Relaxed structures from a DFT study of these cases:
- an O vacancy with 2 N in place of 2 O beside it near the interface of amorphous HfO2 on amorphous In2O3
- an O vacancy near the interface of amorphous HfO2 on amorphous In2O3

They can include metastable forms and reference structures, such as a clean host or a free molecule. Learned potentials proposed many of the starting structures, and made any amorphous part.

A periodic cell (Hf40In52N2O155, charge +1, net moment 1 μB), relaxed in HSE06:
249
Lattice="11 0 0 0 11 0 0 0 26.2338" pbc="T T T"
O 10.873 9.521 0.017
Hf 7.718 8.159 0.211
Hf 5.617 5.498 0.331
O 9.522 7.187 0.282
O 5.806 9.489 0.281
O 10.993 4.576 0.424
In 1.824 5.682 0.471
O 3.916 6.455 0.507
O 1.026 0.857 0.612
In 9.823 0.26 0.653
O 7.717 0.912 0.76
O 2.687 3.689 1.01
O 2.755 9.684 1.13
In 5.702 0.372 1.398
In 4.275 8.304 1.357
In 0.735 2.922 1.455
O 3.747 1.296 1.612
O 6.52 7.158 1.611
O 8.654 9.374 1.658
In 10.736 8.294 1.873
O 9.88 2 1.957
In 7.902 2.869 2.045
O 1.491 7.142 2.044
O 5.557 4.626 2.12
In 2.084 0.152 2.468
O 6.08 2.034 2.655
In 4.184 3.079 2.695
O 0.92 4.686 2.989
O 0.234 10.082 3.057
O 8.172 4.689 3.209
O 5.62 10.2 3.217
O 1.295 1.928 3.339
In 7.481 9.251 3.306
O 4.278 7.479 3.358
In 6.308 6.048 3.459
In 10.107 5.341 3.658
In 2.346 6.386 3.744
O 9.995 7.423 3.717
In 10.232 1.502 4.005
O 8.206 2.014 4.103
O 3.451 4.505 4.156
O 7.115 7.645 4.456
O 2.659 10.527 4.517
In 6.307 0.949 4.587
O 4.318 2.012 4.653
In 1.561 3.56 4.693
In 4.222 9.021 4.828
O 7.901 10.456 4.922
O 10.375 3.444 4.965
In 0.775 9.545 5.017
O 2.221 7.981 5.209
In 8.084 3.748 5.301
O 6.279 5.089 5.408
O 1.277 5.529 5.64
In 8.869 7.536 5.588
O 10.695 0.44 5.708
In 4.738 3.706 5.824
O 9.184 5.524 5.769
In 3.221 0.829 6.134
O 5.087 10.644 6.092
O 6.659 2.453 6.214
O 1.839 2.483 6.444
O 10.329 8.837 6.434
O 4.574 7.899 6.639
In 8.993 10.523 6.644
In 10.749 4.78 6.944
In 2.587 6.707 6.931
O 4.053 5.173 7.211
In 5.918 6.309 7.242
O 7.582 7.835 7.21
O 4.223 2.312 7.469
In 0.344 1.515 7.576
O 1.864 10.809 7.589
O 9.883 3.06 7.793
In 5.743 9.331 7.847
In 6.059 1.432 7.919
O 7.408 10.787 8.006
O 1.406 4.839 8.3
O 1.452 7.538 8.429
O 10.116 10.998 8.418
In 2.962 3.568 8.542
O 7.156 5.123 8.604
In 0.389 9.275 8.566
O 9.809 5.798 8.713
O 4.698 10.896 8.903
In 8.164 7.117 9.119
O 5.879 7.631 9.082
O 1.564 2.032 9.365
In 2.71 0.215 9.553
In 9.11 3.863 9.564
In 0.627 6.061 9.732
O 9.63 8.677 9.684
O 6.481 2.221 9.773
In 8.633 10.707 9.966
O 4.056 4.281 10.088
In 6.067 4.303 10.177
O 1.441 9.817 10.384
O 9.463 1.849 10.608
O 6.717 9.89 10.626
In 5.553 0.591 10.835
O 10.683 4.458 10.991
In 0.543 2.556 11.14
In 5.69 7.896 11.147
O 7.899 7.235 11.207
O 3.599 0.898 11.331
O 7.907 4.174 11.298
O 3.566 7.306 11.29
O 0.586 7.019 11.543
O 5.777 5.79 11.691
In 9.684 8.189 11.824
O 2.158 3.83 11.926
In 2.036 8.543 11.914
In 3.729 5.296 11.985
O 8.987 10.207 12.023
In 8.148 2.382 12.294
O 6.632 1.028 12.512
In 7.582 5.754 12.82
O 0.986 1.48 12.883
In 3.171 2.212 12.902
In 0.096 5.471 12.978
O 4.641 3.636 13.136
O 5.801 8.706 13.107
O 0.131 9.034 13.294
In 7.205 10.195 13.319
O 9.427 6.661 13.352
In 10.317 10.974 13.466
O 3.12 9.054 13.577
N 9.359 1.814 13.873
N 1.275 4.136 14.047
O 7.262 3.744 14.12
O 3.907 6.072 14.118
O 3.661 1.065 14.574
O 6.527 6.225 14.581
Hf 0.166 2.523 14.731
Hf 4.572 8.073 14.694
O 8.784 9.427 14.702
Hf 5.358 4.396 14.829
O 0.7 6.56 14.818
In 2.285 10.488 14.792
O 6.929 0.451 15.157
Hf 10.494 8.134 15.199
O 0.51 0.466 15.251
Hf 7.989 2.344 15.497
Hf 2.361 5.599 15.498
O 9.784 3.764 15.611
O 1.232 8.924 15.748
O 6.195 8.554 15.809
O 3.492 3.914 15.867
O 3.873 9.816 16.076
Hf 4.938 0.693 16.177
O 5.899 2.714 16.18
O 9.178 6.64 16.247
O 3.354 7.236 16.282
O 9.166 0.972 16.549
Hf 7.128 6.948 16.474
Hf 8.096 10.223 16.533
O 0.913 2.435 16.644
O 5.689 5.442 16.741
O 10.077 9.523 16.964
Hf 9.423 4.834 17.245
O 8.057 3.357 17.37
O 1.716 5.114 17.357
Hf 2.333 8.597 17.383
Hf 0.089 0.746 17.454
O 6.258 10.816 17.49
O 3.668 1.237 17.61
Hf 2.578 3.185 17.645
O 7.84 8.477 17.754
Hf 6.265 4.059 17.985
O 1.541 10.438 17.955
O 0.671 7.559 18.102
O 7.657 5.694 18.247
O 4.411 3.513 18.532
O 10.602 4.515 18.776
Hf 9.955 8.677 18.848
O 8.48 10.476 18.825
O 1.511 1.726 18.975
O 10.087 1.609 19.062
Hf 6.579 9.748 19.13
O 3.25 9.111 19.179
Hf 1.202 5.886 19.338
Hf 2.947 0.222 19.38
O 5.859 7.905 19.379
O 3.132 6.358 19.537
O 2.137 3.96 19.622
O 9.039 7.269 19.915
O 4.989 10.802 19.923
Hf 0.242 2.987 20.126
O 6.152 4.503 20.072
Hf 7.153 6.446 20.21
O 10.501 9.969 20.268
Hf 8.948 0.656 20.456
Hf 4.105 3.72 20.509
Hf 4.033 7.726 20.495
O 7.218 1.852 20.632
O 0.474 7.495 20.608
O 3.686 1.762 20.789
O 7.199 10.29 21.072
O 0.289 4.964 21.17
O 1.95 10.79 21.217
O 8.434 5.184 21.297
O 9.601 2.525 21.365
Hf 5.635 0.834 21.549
O 5.479 6.688 21.484
Hf 0.855 9.145 21.734
Hf 9.906 6.58 21.837
Hf 7.452 3.546 21.855
O 1.103 2.519 21.99
O 3.203 4.75 21.976
O 7.802 7.624 22.026
O 2.781 8.123 22.022
O 5.38 2.91 22.152
O 9.326 0.161 22.403
O 10.017 8.559 22.645
Hf 2.475 1.113 22.82
O 4.269 10.997 22.753
Hf 8.049 9.593 22.893
Hf 1.323 4.486 22.991
O 6.454 4.836 23.206
O 0.699 6.519 23.155
Hf 10.238 1.822 23.303
Hf 6.436 6.861 23.362
O 8.214 2.824 23.543
O 6.794 0.363 23.553
Hf 4.437 4.428 23.614
O 6.15 8.889 23.634
O 0.823 0.641 23.825
O 3.009 2.854 23.824
O 1.155 9.079 23.824
O 9.297 6.291 23.921
O 4.526 6.476 23.928
O 10.776 3.691 24.003
Hf 2.609 7.354 23.981
O 2.487 5.258 24.503
Hf 5.02 10.346 24.547
Hf 10.474 7.907 24.684
O 8.581 9.029 24.802
O 3.134 0.471 24.892
O 3.51 8.954 24.919
O 9.37 1.17 25.055
Hf 7.439 1.792 25.113
In 9.427 4.747 25.325
O 6.881 6.599 25.387
O 4.978 3.913 25.511
O 5.483 1.158 25.611
O 1.273 7.388 25.591
Hf 1.773 10.129 25.562
In 3.546 2.279 25.886
O 7.843 3.651 26.227

A periodic cell (Hf40In52N2O155, charge +1, net moment 1 μB), relaxed in HSE06:
249
Lattice="11 0 0 0 11 0 0 0 26.2338" pbc="T T T"
O 7.815 3.668 0.016
O 10.869 9.509 0.024
Hf 7.716 8.142 0.226
Hf 5.657 5.46 0.347
O 9.523 7.171 0.29
O 5.794 9.463 0.303
O 10.994 4.566 0.434
In 1.837 5.663 0.482
O 3.946 6.415 0.504
O 1.021 0.843 0.613
In 9.809 0.243 0.659
O 7.706 0.903 0.767
O 2.692 3.675 1.015
O 2.751 9.678 1.127
In 4.245 8.273 1.345
In 5.695 0.349 1.416
In 0.738 2.907 1.454
O 3.747 1.285 1.626
O 6.561 7.107 1.614
O 8.661 9.37 1.659
In 10.762 8.279 1.876
O 9.877 1.987 1.954
O 1.535 7.14 2.043
In 7.899 2.86 2.06
O 5.574 4.598 2.141
In 2.088 0.141 2.471
O 6.084 2.011 2.664
In 4.192 3.066 2.713
O 0.946 4.675 2.976
O 0.257 10.053 3.068
O 8.187 4.674 3.221
O 5.634 10.189 3.239
O 1.302 1.92 3.333
O 4.303 7.469 3.35
In 7.497 9.246 3.312
In 6.325 6.035 3.467
In 10.13 5.31 3.652
O 10.021 7.389 3.699
In 2.367 6.385 3.757
In 10.241 1.49 3.997
O 8.215 2.004 4.109
O 3.471 4.505 4.176
O 7.144 7.633 4.452
O 2.696 10.521 4.499
In 6.325 0.943 4.594
O 4.338 2.021 4.662
In 1.573 3.558 4.69
In 4.261 9.019 4.822
O 7.93 10.447 4.921
O 10.388 3.432 4.952
In 0.825 9.55 5.037
O 2.271 7.983 5.224
In 8.116 3.737 5.314
O 6.307 5.08 5.416
O 1.294 5.544 5.61
In 8.917 7.521 5.558
O 10.711 0.422 5.684
In 4.752 3.708 5.846
O 9.212 5.51 5.787
In 3.241 0.828 6.116
O 5.122 10.663 6.092
O 6.674 2.458 6.218
O 1.853 2.465 6.419
O 10.371 8.814 6.433
O 4.635 7.899 6.625
In 9.021 10.493 6.642
In 2.626 6.689 6.94
In 10.789 4.816 6.969
In 5.989 6.306 7.224
O 7.648 7.798 7.187
O 4.133 5.176 7.27
In 0.353 1.511 7.531
O 4.228 2.303 7.481
O 1.884 10.803 7.533
O 9.915 3.079 7.798
In 6.068 1.396 7.886
In 5.776 9.301 7.852
O 7.42 10.755 7.991
O 1.509 4.847 8.203
O 10.148 0.001 8.382
O 1.533 7.547 8.452
In 3 3.551 8.601
O 7.247 5.067 8.631
In 0.374 9.23 8.564
O 9.94 5.828 8.769
O 4.696 10.864 8.868
In 8.242 7.111 9.099
O 5.968 7.573 9.057
O 1.546 2.022 9.377
In 2.708 0.202 9.479
In 9.071 3.936 9.508
O 9.557 8.759 9.645
O 6.525 2.158 9.748
In 0.863 5.973 9.796
In 8.616 10.704 9.955
O 4.102 4.021 10.23
In 6.082 4.259 10.17
O 1.383 9.905 10.358
O 9.36 1.672 10.594
O 6.695 9.851 10.571
In 5.55 0.551 10.773
O 10.552 4.246 11.011
In 0.334 2.344 11.061
In 5.768 7.928 11.135
O 7.946 7.199 11.202
O 3.685 7.501 11.233
O 3.594 0.836 11.287
O 7.883 4.115 11.296
O 1.907 5.033 11.4
O 0.468 7.242 11.387
O 5.823 5.793 11.679
In 9.673 8.237 11.787
In 2.039 8.589 11.825
In 3.79 5.459 11.951
O 8.85 10.172 12.123
In 8.081 2.304 12.271
O 6.501 1.009 12.525
In 0.318 5.455 12.738
In 7.696 5.719 12.766
O 1.2 1.872 12.865
In 3.304 2.069 12.895
O 4.418 3.714 13.144
O 5.789 8.666 13.157
O 9.574 6.628 13.329
O 0.098 9.065 13.286
In 7.099 10.196 13.383
O 3.041 9.049 13.564
In 10.082 10.836 13.737
N 9.38 1.806 13.814
O 7.164 3.58 14.015
N 1.276 4.192 14.149
O 4.06 6.105 14.19
O 3.696 0.957 14.574
O 6.817 6.053 14.611
O 0.902 6.533 14.606
Hf 0.155 2.548 14.726
Hf 4.487 8.124 14.734
Hf 5.397 4.391 14.803
In 2.211 10.425 14.818
O 8.829 9.373 14.857
Hf 10.514 7.884 14.992
O 6.964 0.431 15.178
O 0.526 0.495 15.192
Hf 7.985 2.355 15.477
Hf 2.444 5.552 15.513
O 9.73 3.769 15.578
O 6.128 8.448 15.834
O 1.066 8.862 15.785
O 3.533 3.876 15.882
O 3.812 9.79 16.086
Hf 4.927 0.699 16.199
O 5.9 2.699 16.178
O 9.286 6.617 16.253
O 3.3 7.256 16.299
O 9.196 1.045 16.508
Hf 7.175 6.931 16.451
O 0.904 2.446 16.636
Hf 8.153 10.278 16.646
O 5.686 5.446 16.695
Hf 9.421 4.804 17.252
O 10.134 9.839 17.263
O 8.031 3.351 17.364
O 1.72 5.113 17.352
Hf 2.279 8.604 17.385
Hf 0.077 0.74 17.504
O 6.201 10.73 17.458
O 3.682 1.257 17.625
Hf 2.56 3.167 17.651
O 7.947 8.482 17.745
O 1.635 10.489 17.89
Hf 6.243 4.073 17.971
O 0.657 7.544 18.14
O 7.659 5.696 18.223
O 4.396 3.534 18.536
O 10.601 4.495 18.78
Hf 9.998 8.641 18.889
O 8.313 10.603 18.862
O 1.496 1.712 18.993
O 10.07 1.603 19.093
O 3.217 9.087 19.195
Hf 6.52 9.747 19.155
Hf 2.937 0.212 19.392
Hf 1.195 5.866 19.356
O 5.856 7.878 19.362
O 2.12 3.942 19.627
O 3.126 6.317 19.568
O 9.019 7.246 19.944
O 4.963 10.809 19.931
Hf 0.228 2.977 20.148
O 6.148 4.505 20.063
Hf 7.144 6.437 20.216
O 10.458 9.967 20.293
Hf 8.906 0.667 20.481
Hf 4.095 3.724 20.515
Hf 4.017 7.707 20.501
O 0.451 7.502 20.612
O 7.19 1.858 20.67
O 3.673 1.766 20.801
O 7.141 10.276 21.116
O 0.28 4.961 21.175
O 1.931 10.786 21.22
O 8.419 5.177 21.316
O 9.58 2.529 21.388
O 5.472 6.688 21.485
Hf 5.615 0.834 21.576
Hf 0.84 9.143 21.754
Hf 7.436 3.548 21.883
Hf 9.886 6.575 21.853
O 1.087 2.514 22.004
O 3.185 4.741 21.984
O 7.789 7.619 22.047
O 2.765 8.117 22.022
O 5.359 2.918 22.169
O 9.295 0.161 22.427
O 10.005 8.554 22.661
Hf 2.46 1.11 22.832
O 4.248 10.983 22.765
Hf 8.033 9.586 22.912
Hf 1.31 4.48 23.005
O 6.437 4.838 23.22
O 0.696 6.515 23.155
Hf 10.219 1.818 23.321
Hf 6.414 6.862 23.372
O 6.77 0.37 23.576
O 8.198 2.829 23.569
Hf 4.421 4.423 23.626
O 6.138 8.887 23.657
O 0.806 0.63 23.828
O 2.993 2.848 23.835
O 1.147 9.072 23.834
O 9.299 6.281 23.933
O 4.502 6.477 23.912
O 10.764 3.686 24.016
Hf 2.594 7.346 23.986
O 2.479 5.249 24.514
Hf 5.006 10.338 24.564
Hf 10.466 7.898 24.697
O 8.575 9.022 24.818
O 3.121 0.468 24.897
O 3.499 8.944 24.929
O 9.354 1.173 25.072
Hf 7.418 1.789 25.132
In 9.421 4.746 25.347
O 6.876 6.593 25.384
O 4.983 3.893 25.511
O 5.468 1.142 25.634
O 1.266 7.37 25.601
Hf 1.763 10.127 25.57
In 3.545 2.268 25.898

A periodic cell (Hf40In52N2O155), relaxed in HSE06:
249
Lattice="11 0 0 0 11 0 0 0 26.2338" pbc="T T T"
O 7.81 3.668 0.02
O 10.866 9.51 0.021
Hf 7.715 8.136 0.228
Hf 5.665 5.457 0.345
O 9.524 7.178 0.294
O 5.784 9.458 0.32
O 10.989 4.559 0.421
In 1.836 5.654 0.47
O 3.95 6.408 0.5
O 1.009 0.848 0.613
In 9.804 0.241 0.666
O 7.701 0.901 0.77
O 2.686 3.671 1.01
O 2.736 9.686 1.122
In 4.215 8.269 1.339
In 5.689 0.347 1.427
In 0.728 2.908 1.456
O 3.741 1.286 1.631
O 6.577 7.08 1.608
O 8.648 9.374 1.665
In 10.762 8.271 1.871
O 9.862 1.986 1.965
O 1.544 7.138 2.03
In 7.886 2.862 2.072
O 5.575 4.589 2.138
In 2.077 0.144 2.475
O 6.079 2.004 2.676
In 4.19 3.064 2.721
O 0.938 4.671 2.962
O 0.252 10.046 3.059
O 8.188 4.672 3.224
O 1.29 1.921 3.332
O 4.292 7.489 3.345
In 7.484 9.262 3.322
O 5.62 10.203 3.263
In 6.356 6.017 3.464
In 10.129 5.303 3.665
O 10.026 7.383 3.694
In 2.366 6.391 3.753
In 10.225 1.5 4.008
O 8.196 2.015 4.136
O 3.465 4.51 4.168
O 7.148 7.632 4.44
O 2.675 10.538 4.513
In 6.308 0.954 4.634
O 4.333 2.031 4.681
In 1.568 3.565 4.685
In 4.243 9.035 4.828
O 10.383 3.435 4.945
O 7.903 10.454 4.942
In 0.804 9.556 5.036
O 2.258 7.991 5.215
In 8.113 3.732 5.36
O 6.316 5.078 5.416
O 1.275 5.554 5.588
In 8.917 7.522 5.554
O 10.683 0.417 5.684
O 9.215 5.511 5.787
In 4.748 3.723 5.861
In 3.218 0.839 6.15
O 5.08 10.678 6.128
O 6.663 2.455 6.268
O 1.827 2.468 6.408
O 10.357 8.823 6.426
O 4.616 7.935 6.638
In 8.986 10.482 6.669
In 2.611 6.701 6.936
In 10.787 4.833 6.979
O 4.133 5.218 7.23
In 5.982 6.346 7.227
O 7.659 7.784 7.179
In 0.324 1.518 7.522
O 4.2 2.335 7.497
O 1.868 10.834 7.583
O 9.881 3.097 7.769
In 5.681 9.359 7.907
In 6.033 1.434 7.97
O 7.368 10.765 8.014
O 1.52 4.886 8.177
O 10.111 0.021 8.385
O 1.516 7.575 8.436
In 2.975 3.567 8.633
O 7.252 5.106 8.621
In 0.38 9.274 8.58
O 9.952 5.817 8.8
O 4.647 10.932 8.957
In 8.245 7.116 9.094
O 5.97 7.636 9.066
O 1.481 2.066 9.355
In 9.094 3.927 9.528
In 2.673 0.289 9.574
O 9.541 8.777 9.617
O 6.449 2.209 9.822
In 0.885 5.995 9.795
In 8.533 10.703 9.968
O 4.117 4.218 10.143
In 6.098 4.319 10.184
O 1.376 9.926 10.381
O 9.261 1.687 10.548
O 6.603 9.952 10.647
In 5.431 0.674 10.935
O 10.588 4.159 11.035
In 0.256 2.215 11.065
O 7.946 7.25 11.195
O 3.693 7.544 11.239
In 5.768 7.99 11.156
O 7.904 4.161 11.296
O 3.485 1.148 11.35
O 1.934 5.066 11.373
O 0.478 7.233 11.38
O 5.847 5.853 11.684
In 9.703 8.223 11.759
In 2.022 8.585 11.846
In 3.816 5.492 11.946
O 8.903 10.171 12.081
In 8.075 2.355 12.292
O 6.56 1.012 12.586
O 0.931 1.378 12.798
In 0.382 5.315 12.773
In 7.711 5.759 12.768
In 2.964 2.364 13.092
O 4.515 3.721 13.095
O 5.817 8.691 13.193
O 9.607 6.59 13.297
O 0.124 9.059 13.255
In 7.186 10.192 13.391
O 3.053 9.067 13.561
In 10.242 10.931 13.563
N 9.351 1.815 13.838
O 7.204 3.626 14.03
N 1.502 3.887 13.994
O 4.045 6.099 14.165
O 0.898 6.478 14.538
O 3.635 1.037 14.587
O 6.803 6.095 14.598
Hf 0.17 2.555 14.741
Hf 4.487 8.119 14.728
Hf 5.413 4.396 14.771
O 8.843 9.368 14.833
In 2.21 10.461 14.786
Hf 10.516 7.875 14.93
O 6.965 0.432 15.192
O 0.509 0.495 15.256
Hf 2.42 5.487 15.442
Hf 7.995 2.346 15.473
O 9.766 3.795 15.572
O 1.059 8.842 15.747
O 3.569 3.868 15.884
O 6.097 8.441 15.876
O 3.8 9.791 16.06
Hf 4.926 0.714 16.161
O 5.912 2.699 16.171
O 9.296 6.627 16.237
O 3.269 7.218 16.259
Hf 7.178 6.938 16.444
O 9.185 1.057 16.54
Hf 8.171 10.28 16.618
O 0.906 2.465 16.66
O 5.701 5.452 16.688
Hf 9.439 4.819 17.238
O 1.72 5.101 17.317
Hf 2.28 8.593 17.333
O 10.14 9.842 17.264
O 8.048 3.373 17.353
O 6.194 10.731 17.447
Hf 0.085 0.735 17.487
O 3.695 1.249 17.622
Hf 2.577 3.164 17.636
O 7.959 8.489 17.747
O 1.637 10.477 17.877
Hf 6.253 4.077 17.951
O 0.663 7.536 18.13
O 7.667 5.706 18.222
O 4.413 3.527 18.533
O 10.607 4.499 18.78
Hf 10.004 8.636 18.872
O 8.314 10.61 18.861
O 1.506 1.698 18.997
O 10.076 1.602 19.097
Hf 6.527 9.747 19.128
O 3.217 9.066 19.164
Hf 1.206 5.861 19.331
Hf 2.941 0.199 19.364
O 5.864 7.874 19.355
O 2.127 3.937 19.61
O 3.142 6.293 19.573
O 9.029 7.243 19.945
O 4.96 10.788 19.931
Hf 0.236 2.972 20.135
O 6.161 4.501 20.059
Hf 7.15 6.435 20.203
O 10.461 9.957 20.288
Hf 8.913 0.663 20.474
Hf 4.104 3.723 20.503
Hf 4.021 7.707 20.48
O 0.464 7.493 20.605
O 7.194 1.854 20.672
O 3.687 1.761 20.793
O 7.139 10.274 21.115
O 0.289 4.957 21.171
O 1.942 10.777 21.216
O 8.424 5.176 21.318
O 9.584 2.529 21.39
O 5.475 6.686 21.477
Hf 5.614 0.828 21.559
Hf 0.845 9.136 21.741
Hf 9.896 6.571 21.84
Hf 7.44 3.546 21.878
O 1.093 2.507 21.997
O 3.188 4.731 21.981
O 7.792 7.619 22.047
O 2.775 8.115 22.014
O 5.364 2.918 22.166
O 9.3 0.156 22.426
O 10.01 8.549 22.656
Hf 2.465 1.106 22.82
O 4.258 10.988 22.77
Hf 8.033 9.584 22.905
Hf 1.315 4.476 22.993
O 0.705 6.513 23.146
O 6.441 4.838 23.219
Hf 10.221 1.813 23.316
Hf 6.409 6.863 23.359
O 6.779 0.364 23.591
O 8.201 2.831 23.574
Hf 4.425 4.418 23.619
O 6.135 8.886 23.659
O 0.812 0.628 23.827
O 2.998 2.841 23.831
O 1.149 9.069 23.828
O 9.31 6.274 23.934
O 4.498 6.474 23.902
O 10.771 3.679 24.008
Hf 2.594 7.344 23.977
O 2.479 5.245 24.509
Hf 5.007 10.338 24.567
Hf 10.465 7.895 24.691
O 8.574 9.015 24.815
O 3.122 0.468 24.899
O 3.496 8.943 24.93
O 9.358 1.175 25.076
Hf 7.419 1.781 25.131
In 9.417 4.727 25.331
O 6.873 6.596 25.375
O 4.984 3.89 25.508
O 5.466 1.138 25.642
O 1.263 7.364 25.595
Hf 1.755 10.132 25.56
In 3.545 2.268 25.897

A periodic cell (Hf40In52N2O155, charge +3, net moment 1 μB), relaxed in HSE06:
249
Lattice="11 0 0 0 11 0 0 0 26.2338" pbc="T T T"
O 10.865 9.527 0.013
Hf 7.711 8.158 0.221
Hf 5.634 5.487 0.338
O 9.52 7.192 0.287
O 5.798 9.485 0.284
O 10.991 4.58 0.431
In 1.827 5.679 0.469
O 3.925 6.439 0.492
O 1.016 0.864 0.61
In 9.81 0.261 0.661
O 7.707 0.923 0.766
O 2.685 3.692 1.016
O 2.741 9.695 1.124
In 4.243 8.298 1.321
In 5.693 0.369 1.399
In 0.731 2.922 1.448
O 3.745 1.3 1.613
O 6.532 7.14 1.608
O 8.649 9.379 1.665
In 10.739 8.295 1.865
O 9.873 2.008 1.961
In 7.893 2.872 2.047
O 1.502 7.152 2.032
O 5.556 4.62 2.131
In 2.076 0.16 2.462
O 6.073 2.03 2.663
In 4.179 3.083 2.701
O 0.92 4.701 3.002
O 0.225 10.087 3.049
O 8.166 4.691 3.223
O 5.611 10.206 3.234
O 1.291 1.937 3.342
O 4.28 7.473 3.336
In 7.475 9.259 3.311
In 6.269 6.068 3.461
In 10.1 5.344 3.655
In 2.341 6.386 3.733
O 10.022 7.427 3.735
In 10.231 1.514 4.004
O 8.204 2.016 4.115
O 3.451 4.512 4.176
O 7.12 7.646 4.455
O 2.653 10.525 4.509
In 6.302 0.959 4.578
O 4.308 2.02 4.67
In 1.561 3.566 4.693
In 4.215 9.026 4.79
O 7.875 10.452 4.947
O 10.375 3.451 4.991
In 0.765 9.529 4.994
O 2.22 7.979 5.198
In 8.062 3.765 5.285
O 6.251 5.099 5.414
In 8.874 7.537 5.58
O 10.693 0.442 5.703
O 1.283 5.525 5.664
In 4.715 3.712 5.847
O 9.166 5.524 5.803
In 3.205 0.833 6.113
O 5.081 10.655 6.103
O 6.638 2.471 6.213
O 10.329 8.844 6.445
O 1.838 2.491 6.453
O 4.572 7.881 6.602
In 8.995 10.536 6.639
In 10.743 4.755 6.936
In 2.592 6.709 6.919
In 5.923 6.31 7.22
O 7.575 7.832 7.201
O 4.057 5.16 7.295
In 0.341 1.517 7.549
O 4.198 2.309 7.513
O 1.863 10.804 7.573
O 9.887 3.058 7.843
In 5.742 9.325 7.769
In 6.047 1.424 7.888
O 7.409 10.788 8.034
O 1.39 4.817 8.311
O 10.124 0.013 8.416
O 1.456 7.535 8.43
In 0.379 9.27 8.527
In 2.949 3.569 8.582
O 7.105 5.127 8.642
O 9.787 5.787 8.773
O 4.715 10.862 8.903
In 8.144 7.123 9.111
O 5.879 7.673 9.069
O 1.544 2.001 9.408
In 2.715 0.184 9.505
In 9.079 3.891 9.574
O 6.429 2.26 9.75
In 0.635 6.055 9.717
O 9.609 8.696 9.659
In 8.628 10.702 9.938
In 5.975 4.299 10.177
O 3.901 4.181 10.313
O 1.405 9.841 10.374
O 9.332 1.809 10.602
O 6.732 9.897 10.732
In 5.572 0.597 10.774
O 10.809 4.331 11.028
In 0.343 2.291 11.09
In 5.672 7.965 11.11
O 7.914 7.259 11.202
O 3.616 0.865 11.286
O 7.896 4.202 11.314
O 3.539 7.362 11.28
O 0.553 7.023 11.52
O 5.782 5.849 11.625
In 9.68 8.245 11.785
In 2.001 8.591 11.918
O 8.991 10.239 12.014
In 3.801 5.442 12.077
In 8.07 2.406 12.335
O 6.539 1.062 12.525
O 2.143 3.942 12.638
In 7.556 5.819 12.777
O 1.102 1.523 12.859
In 3.369 2.086 12.884
In 10.943 5.573 12.955
O 4.666 3.682 13.105
O 5.81 8.665 13.114
In 7.168 10.202 13.249
O 0.154 9.005 13.288
O 9.375 6.775 13.399
N 1.226 4.045 13.569
O 3.139 9.102 13.555
In 10.216 10.873 13.592
N 9.404 1.804 13.835
O 7.266 3.651 14.105
O 3.924 6.157 14.149
O 3.676 1.051 14.611
O 6.593 6.126 14.589
Hf 0.207 2.456 14.663
Hf 4.585 8.167 14.722
O 8.827 9.441 14.662
O 0.729 6.43 14.803
In 2.288 10.463 14.828
Hf 5.398 4.363 14.851
O 6.962 0.437 15.137
O 0.517 0.442 15.232
Hf 10.503 8.086 15.211
Hf 8.013 2.292 15.487
O 9.898 3.789 15.529
Hf 2.449 5.743 15.629
O 1.279 8.829 15.737
O 3.419 3.959 15.774
O 6.281 8.549 15.764
O 3.926 9.816 16.054
Hf 4.962 0.696 16.212
O 5.896 2.704 16.179
O 9.203 6.624 16.232
O 3.445 7.279 16.39
O 9.204 0.934 16.522
Hf 7.15 6.916 16.482
Hf 8.102 10.175 16.524
O 0.951 2.434 16.58
O 5.691 5.415 16.738
O 10.071 9.422 16.914
Hf 9.472 4.809 17.199
O 8.092 3.352 17.297
O 1.75 5.135 17.393
Hf 0.112 0.792 17.47
Hf 2.306 8.601 17.468
O 6.287 10.808 17.482
O 3.682 1.251 17.615
Hf 2.579 3.192 17.659
O 7.83 8.448 17.754
O 1.553 10.457 17.915
Hf 6.301 4.047 17.997
O 0.675 7.553 18.116
O 7.684 5.671 18.227
O 4.414 3.555 18.5
O 10.623 4.506 18.748
O 8.509 10.453 18.797
O 1.509 1.747 18.937
Hf 9.941 8.674 18.855
O 10.087 1.623 19.05
Hf 6.59 9.745 19.141
O 3.243 9.142 19.214
Hf 2.963 0.238 19.41
Hf 1.199 5.888 19.386
O 5.859 7.913 19.384
O 3.117 6.402 19.526
O 2.149 3.96 19.626
O 9.036 7.272 19.914
O 5.006 10.81 19.916
Hf 0.24 2.994 20.142
O 6.165 4.498 20.056
Hf 7.158 6.445 20.216
O 10.513 9.977 20.253
Hf 8.954 0.652 20.455
Hf 4.12 3.726 20.505
Hf 4.042 7.731 20.52
O 7.226 1.855 20.617
O 0.468 7.498 20.617
O 3.692 1.771 20.765
O 7.224 10.293 21.055
O 0.286 4.958 21.162
O 1.942 10.809 21.209
O 8.438 5.182 21.292
O 9.603 2.518 21.362
O 5.481 6.674 21.474
Hf 5.652 0.837 21.561
Hf 0.853 9.154 21.741
Hf 7.459 3.546 21.86
Hf 9.9 6.583 21.856
O 1.106 2.52 21.986
O 3.209 4.749 21.962
O 7.8 7.618 22.023
O 2.775 8.135 22.024
O 5.385 2.909 22.14
O 9.331 0.16 22.395
O 10.014 8.563 22.645
O 4.261 0.003 22.741
Hf 2.473 1.121 22.831
Hf 8.05 9.594 22.899
Hf 1.328 4.482 23.001
O 0.7 6.512 23.147
O 6.454 4.839 23.198
Hf 10.231 1.82 23.314
Hf 6.434 6.864 23.37
O 6.785 0.374 23.527
O 8.216 2.825 23.544
Hf 4.437 4.436 23.614
O 6.142 8.897 23.613
O 0.821 0.642 23.831
O 3.003 2.865 23.82
O 1.15 9.082 23.825
O 9.296 6.294 23.924
O 4.52 6.485 23.908
O 10.776 3.691 24.003
Hf 2.602 7.358 23.986
O 2.493 5.261 24.5
Hf 5.012 10.347 24.54
Hf 10.469 7.915 24.693
O 8.568 9.027 24.801
O 3.132 0.482 24.886
O 3.504 8.959 24.925
O 9.356 1.164 25.055
Hf 7.43 1.803 25.12
In 9.428 4.753 25.332
O 6.877 6.603 25.383
O 4.984 3.908 25.504
O 5.483 1.151 25.606
O 1.265 7.381 25.589
Hf 1.761 10.147 25.558
In 3.549 2.285 25.888
O 7.833 3.661 26.229
